Relaxed point defects in Ta4AlC3 (P63/mmc)

Each is one defect in a periodic cell, named by the atoms that it adds and removes. Nearby atoms may have rearranged, and its site needn't be the most stable one. Unless it was free, the lattice is the bulk crystal's, which may come from another functional.

Yb in place of one Ta atom (Al14C42Ta55Yb), relaxed in PBEsol:
112
Lattice="-7.7777 -2.6943 0 6.2222 -5.3886 0 0 0 24.0674" pbc="T T T"
Yb -1.553 -6.285 1.281
Ta 1.563 -6.286 1.33
Ta -6.223 -3.594 1.324
Ta -3.11 -3.587 1.33
Ta 0.007 -3.593 1.324
Ta 3.113 -3.586 1.324
Ta -1.556 -0.9 1.33
C 0.033 -7.202 2.631
C -4.663 -4.488 2.609
C -1.552 -4.453 2.631
C 1.559 -4.49 2.609
C 4.637 -4.506 2.63
C -3.108 -1.795 2.614
C 0.001 -1.794 2.609
Ta -1.55 -8.08 3.816
Ta -3.109 -5.391 3.816
Ta 0 -5.385 3.816
Ta 3.081 -5.399 3.827
Ta -4.638 -2.715 3.827
Ta -1.547 -2.659 3.827
Ta 1.558 -2.693 3.8
Al -1.553 -6.285 6.03
Al 1.547 -6.295 6.031
Al -6.222 -3.597 6.026
Al -3.096 -3.596 6.031
Al 0.008 -3.591 6.026
Al 3.108 -3.587 6.026
Al -1.557 -0.883 6.03
Ta -3.109 -5.388 8.255
Ta 0.002 -5.387 8.255
Ta 3.111 -5.387 8.255
Ta -7.775 -2.693 8.255
Ta -4.664 -2.695 8.255
Ta -1.552 -2.692 8.255
Ta 1.558 -2.693 8.257
C 0.003 -7.184 9.44
C -4.664 -4.49 9.441
C -1.554 -4.489 9.44
C 1.557 -4.49 9.441
C 4.668 -4.49 9.439
C -3.109 -1.795 9.439
C 0.002 -1.794 9.441
Ta -1.554 -6.286 10.71
Ta 1.558 -6.286 10.71
Ta -6.22 -3.591 10.71
Ta -3.109 -3.591 10.71
Ta 0.002 -3.591 10.71
Ta 3.113 -3.591 10.71
Ta -1.554 -0.897 10.71
C -3.109 -5.388 12.036
C 0.002 -5.388 12.036
C 3.113 -5.388 12.036
C -7.776 -2.693 12.036
C -4.665 -2.693 12.036
C -1.554 -2.693 12.036
C 1.557 -2.693 12.036
Ta 0.002 -7.184 13.362
Ta -4.665 -4.489 13.362
Ta -1.553 -4.489 13.362
Ta 1.557 -4.489 13.362
Ta 4.669 -4.489 13.362
Ta -3.109 -1.795 13.362
Ta 0.002 -1.795 13.362
C -1.554 -6.285 14.632
C 1.558 -6.286 14.632
C -6.22 -3.592 14.632
C -3.109 -3.591 14.632
C 0.002 -3.591 14.632
C 3.113 -3.591 14.632
C -1.554 -0.897 14.632
Ta -3.109 -5.387 15.816
Ta 0.002 -5.388 15.816
Ta 3.113 -5.388 15.816
Ta -7.776 -2.693 15.816
Ta -4.664 -2.693 15.816
Ta -1.553 -2.693 15.816
Ta 1.558 -2.693 15.818
Al 0.001 -7.186 18.043
Al -4.662 -4.488 18.045
Al -1.551 -4.489 18.043
Al 1.558 -4.492 18.044
Al 4.667 -4.487 18.043
Al -3.109 -1.795 18.045
Al 0 -1.794 18.045
Ta -3.105 -5.382 20.265
Ta 0.005 -5.393 20.265
Ta 3.118 -5.387 20.265
Ta 6.219 -5.386 20.266
Ta -4.667 -2.69 20.265
Ta -1.555 -2.697 20.265
Ta 1.558 -2.693 20.257
C -1.553 -6.285 21.46
C 1.56 -6.285 21.461
C -6.228 -3.588 21.453
C -3.11 -3.589 21.461
C 0.004 -3.6 21.453
C 3.121 -3.585 21.453
C -1.554 -0.899 21.461
Ta 0.001 -7.182 22.743
Ta -4.673 -4.483 22.73
Ta -1.554 -4.491 22.743
Ta 1.568 -4.484 22.73
Ta 4.671 -4.488 22.744
Ta -3.109 -1.795 22.736
Ta 0.002 -1.806 22.73
C -3.16 -5.358 24.026
C 0.053 -5.357 24.025
C 0.003 -0.057 24.026
C 3.115 -5.387 24.064
C -4.664 -2.692 24.063
C -1.554 -2.693 24.063
C 1.558 -2.693 24.052

Yb in place of one Al atom (Al13C42Ta56Yb), relaxed in PBEsol:
112
Lattice="-7.7777 -2.6943 0 6.2222 -5.3886 0 0 0 24.0674" pbc="T T T"
Ta -1.556 -6.287 1.292
Ta 1.562 -6.289 1.288
Ta -6.218 -3.594 1.285
Ta -3.112 -3.585 1.288
Ta -0.001 -3.588 1.285
Ta 3.108 -3.595 1.285
Ta -1.561 -0.903 1.288
C -0.002 -7.183 2.553
C -4.675 -4.477 2.556
C -1.556 -4.493 2.553
C 1.572 -4.49 2.556
C 4.669 -4.49 2.553
C -3.111 -1.796 2.581
C -0.007 -1.811 2.556
Ta -3.151 -5.366 3.711
Ta 0.04 -5.366 3.711
Ta 1.556 -2.694 3.747
Ta 0 -0.046 3.711
Ta 3.138 -5.379 3.764
Ta -4.688 -2.676 3.764
Ta -1.561 -2.722 3.764
Yb -1.556 -6.287 6.017
Al 1.564 -6.227 6.017
Al -6.264 -3.61 6.017
Al -3.167 -3.615 6.017
Al 0.036 -3.62 6.017
Al 3.117 -3.547 6.017
Al -1.508 -0.936 6.017
Ta -3.151 -5.366 8.323
Ta 0.04 -5.366 8.323
Ta 3.138 -5.379 8.27
Ta -4.688 -2.676 8.27
Ta -1.561 -2.722 8.27
Ta 1.556 -2.694 8.287
Ta 0 -0.046 8.323
C -0.002 -7.183 9.481
C -4.675 -4.477 9.477
C -1.556 -4.493 9.481
C 1.572 -4.49 9.477
C 4.669 -4.49 9.481
C -3.111 -1.796 9.452
C -0.007 -1.811 9.477
Ta -1.556 -6.287 10.742
Ta 1.562 -6.289 10.745
Ta -6.218 -3.594 10.749
Ta -3.112 -3.585 10.745
Ta -0.001 -3.588 10.749
Ta 3.108 -3.595 10.749
Ta -1.561 -0.903 10.745
C -3.111 -5.385 12.069
C 0.003 -5.391 12.069
C 3.113 -5.388 12.068
C -4.668 -2.693 12.068
C -1.556 -2.696 12.068
C 1.556 -2.694 12.072
C -0.004 -0.002 12.069
Ta 0 -7.185 13.389
Ta -4.667 -4.49 13.389
Ta -1.555 -4.491 13.389
Ta 1.557 -4.49 13.389
Ta 4.667 -4.49 13.389
Ta -3.111 -1.796 13.389
Ta 0 -1.797 13.389
C -1.556 -6.287 14.656
C 1.556 -6.287 14.656
C -6.223 -3.593 14.657
C -3.111 -3.592 14.656
C 0.001 -3.592 14.657
C 3.111 -3.591 14.657
C -1.556 -0.898 14.656
Ta -3.11 -5.389 15.84
Ta -0.001 -5.389 15.84
Ta 3.112 -5.388 15.841
Ta 6.222 -5.388 15.84
Ta -4.667 -2.694 15.841
Ta -1.555 -2.695 15.841
Ta 1.556 -2.694 15.841
Al -0.001 -7.185 18.051
Al -4.665 -4.49 18.051
Al -1.555 -4.491 18.051
Al 1.555 -4.492 18.051
Al 4.667 -4.489 18.051
Al -3.111 -1.796 18.051
Al -0.001 -1.795 18.051
Ta -3.11 -5.389 20.261
Ta -0.001 -5.389 20.261
Ta 3.112 -5.388 20.26
Ta 6.222 -5.388 20.261
Ta -4.667 -2.694 20.26
Ta -1.555 -2.695 20.26
Ta 1.556 -2.694 20.261
C -1.556 -6.287 21.445
C 1.556 -6.287 21.445
C -6.223 -3.593 21.444
C -3.111 -3.592 21.445
C 0.001 -3.592 21.444
C 3.111 -3.591 21.444
C -1.556 -0.898 21.445
Ta 0 -7.185 22.712
Ta -4.667 -4.49 22.712
Ta -1.555 -4.491 22.712
Ta 1.557 -4.49 22.712
Ta 4.667 -4.49 22.712
Ta -3.111 -1.796 22.712
Ta 0 -1.797 22.712
C -3.111 -5.385 24.032
C 0.003 -5.391 24.032
C 3.113 -5.388 24.033
C -4.668 -2.693 24.033
C -1.556 -2.696 24.033
C 1.556 -2.694 24.029
C -0.004 -0.002 24.032

Yb in place of one C atom (Al14C41Ta56Yb), relaxed in PBEsol:
112
Lattice="-7.7777 -2.6943 0 6.2222 -5.3886 0 0 0 24.0674" pbc="T T T"
C -1.556 -8.077 0.003
C -3.11 -5.386 0
C -0.007 -5.38 -0.002
C 3.111 -5.381 0.001
C -4.672 -2.685 0.004
C -1.561 -2.695 0.001
C 1.553 -2.691 0.007
Ta -1.56 -6.284 1.321
Ta 1.55 -6.283 1.32
Ta -6.229 -3.587 1.324
Ta -3.116 -3.59 1.322
Ta -0.006 -3.591 1.32
Ta 3.107 -3.591 1.323
Ta -1.561 -0.898 1.326
C -0.007 -7.183 2.593
C -4.674 -4.49 2.591
C -1.565 -4.491 2.591
C 1.549 -4.49 2.592
C 4.661 -4.49 2.592
C -3.119 -1.796 2.592
C -0.007 -1.797 2.592
Ta -3.121 -5.39 3.778
Ta -0.008 -5.389 3.776
Ta 3.102 -5.389 3.778
Ta 6.213 -5.39 3.777
Ta -4.675 -2.694 3.777
Ta -1.565 -2.696 3.778
Ta 1.546 -2.695 3.777
Al -1.574 -6.298 5.993
Al 1.541 -6.292 5.995
Al -6.242 -3.604 5.994
Al -3.134 -3.601 5.995
Al -0.019 -3.604 5.994
Al 3.095 -3.601 5.995
Al -1.573 -0.912 5.997
Ta -3.137 -5.407 8.202
Ta -0.025 -5.41 8.201
Ta 3.086 -5.405 8.203
Ta -4.696 -2.712 8.203
Ta -1.583 -2.714 8.203
Ta 1.53 -2.715 8.202
Ta -0.028 -0.015 8.201
C -0.024 -7.203 9.4
C -4.699 -4.515 9.396
C -1.591 -4.51 9.401
C 1.533 -4.507 9.403
C 4.635 -4.519 9.407
C -3.139 -1.814 9.407
C -0.032 -1.823 9.399
Ta -1.584 -6.309 10.675
Ta 1.525 -6.298 10.686
Ta -6.267 -3.615 10.671
Ta -3.155 -3.617 10.688
Ta -0.025 -3.632 10.678
Ta 3.089 -3.614 10.702
Ta -1.575 -0.926 10.702
C -3.148 -5.427 11.995
C -0.034 -5.406 11.969
C 3.085 -5.404 12.023
C -4.686 -2.72 11.976
C -1.599 -2.702 11.989
C 1.525 -2.732 11.99
C -0.039 -0.039 11.993
Ta 0.003 -7.261 13.185
Ta -1.626 -4.446 13.203
Ta -4.697 -4.511 13.322
Ta 4.656 -4.516 13.318
Ta -3.152 -1.81 13.344
Ta -0.027 -1.843 13.312
Ta 1.475 -4.544 13.378
C 3.083 -3.624 14.549
C -6.268 -3.601 14.56
C -3.18 -3.616 14.616
C -1.584 -0.984 14.566
C 1.425 -6.234 14.727
C -0.052 -3.774 14.731
Yb -0.927 -5.925 15.445
Ta 3.213 -5.378 15.795
Ta -1.592 -2.795 15.812
Ta 1.579 -2.666 15.778
Ta -4.737 -2.636 15.773
Ta -3.43 -5.306 15.94
Ta -0.059 -0.34 15.87
Ta 0.727 -4.992 16.678
Al -1.652 -4.502 18.048
Al 4.98 -4.539 18.003
Al -3.177 -1.689 18.032
Al -0.046 -7.233 18.051
Al -4.759 -4.143 18.075
Al 2.491 -3.936 18.144
Al 0.017 -2.12 18.052
Ta -3.154 -5.394 20.24
Ta 0.011 -5.37 20.214
Ta 3.149 -5.392 20.324
Ta -4.661 -2.664 20.328
Ta -1.575 -2.69 20.294
Ta 1.565 -2.651 20.34
Ta 0.018 -0.017 20.296
C -1.548 -6.268 21.425
C 1.55 -6.255 21.465
C -6.213 -3.573 21.503
C -3.115 -3.604 21.473
C -0.007 -3.592 21.457
C 3.119 -3.583 21.498
C -1.542 -0.897 21.486
Ta 0.003 -7.167 22.738
Ta -1.556 -4.488 22.723
Ta 1.547 -4.487 22.734
Ta 4.673 -4.485 22.74
Ta -3.11 -1.788 22.75
Ta -4.664 -4.482 22.757
Ta -0.006 -1.79 22.751
